Relaxed structures: InAs/Al0.75Ga0.25As0.4375Sb0.5625 on InP(001)

Each layer is strained to the substrate's lattice, and an alloy is one quasirandom cell.

A superlattice of the two layers (Al18As35Ga6In24Sb13), relaxed in r2SCAN:
96
Lattice="8.3226 0 0 0 8.3226 0 0 0 36.8576" pbc="T T T"
In 8.321 4.254 0.725
In 4.168 4.163 0.788
In 0.026 8.236 0.764
In 4.133 8.317 0.828
As 2.065 4.182 2.34
As 6.262 4.182 2.344
As 6.258 8.304 2.345
As 2.061 8.301 2.396
In 2.059 2.096 3.926
In 6.264 2.081 3.912
In 2.085 6.226 3.969
In 6.238 6.244 3.952
As 4.165 2.085 5.487
As 8.319 2.085 5.527
As 4.166 6.239 5.539
As 8.319 6.239 5.534
In 0.001 0.002 7.107
In 4.161 0.015 7.096
In 4.164 4.148 7.101
In 8.321 4.161 7.113
As 2.084 0.005 8.686
As 6.239 0.005 8.685
As 2.084 4.16 8.687
As 6.239 4.16 8.687
In 2.081 2.082 10.273
In 6.242 2.084 10.267
In 2.082 6.244 10.269
In 6.24 6.242 10.264
As 4.165 2.087 11.849
As 8.319 2.087 11.851
As 4.165 6.24 11.851
As 8.319 6.24 11.853
In 4.175 0.004 13.423
In 8.307 0.006 13.427
In 0 4.16 13.443
In 4.161 4.162 13.44
As 2.082 0.012 14.977
As 6.238 0.01 15.029
As 2.083 4.157 15.025
As 6.24 4.157 15.029
In 2.092 2.059 16.591
In 6.23 2.085 16.627
In 6.241 6.243 16.601
In 2.079 6.271 16.562
As 0.017 2.066 18.195
As 4.143 2.068 18.236
As 0.017 6.261 18.175
As 4.141 6.263 18.175
Al 0.083 4.172 19.49
Al 4.067 4.196 19.515
Al 0.009 8.316 19.556
Al 4.153 8.295 19.58
As 2.065 4.191 20.947
As 2.069 8.303 20.941
As 6.256 8.292 20.937
Sb 6.248 4.185 21.002
Al 2.083 2.083 22.27
Al 6.232 1.942 22.394
Ga 2.016 6.252 22.38
Ga 6.327 6.359 22.487
Sb 4.117 2.032 23.947
Sb 0.035 2.054 23.902
As 0.043 6.29 23.891
Sb 4.135 6.286 23.952
Ga 0.004 4.268 25.315
Al 0.106 8.227 25.432
Al 4.166 4.158 25.484
Al 4.025 8.32 25.615
Sb 2.017 4.174 26.989
Sb 6.316 4.177 26.999
As 1.998 8.305 27.005
Sb 6.291 8.305 26.999
Al 1.955 1.966 28.473
Al 1.966 6.352 28.488
Al 6.385 2.075 28.595
Ga 6.352 6.244 28.6
As 0.052 2.04 30.04
Sb 4.131 2.044 30.011
As 0.043 6.276 30.024
Sb 4.13 6.276 29.999
Al 0.111 4.167 31.35
Al 4.022 4.179 31.546
Al 0.015 8.309 31.467
Al 4.166 8.299 31.656
As 2.004 4.182 32.936
Sb 6.288 4.17 32.897
As 2.03 8.299 32.932
As 6.307 8.287 32.926
Al 6.269 1.965 34.349
Al 2.046 2.074 34.268
Ga 1.972 6.248 34.376
Ga 6.363 6.313 34.431
Sb 0.02 2.064 35.912
Sb 4.136 2.059 35.855
As 0.019 6.264 35.888
Sb 4.154 6.259 35.854
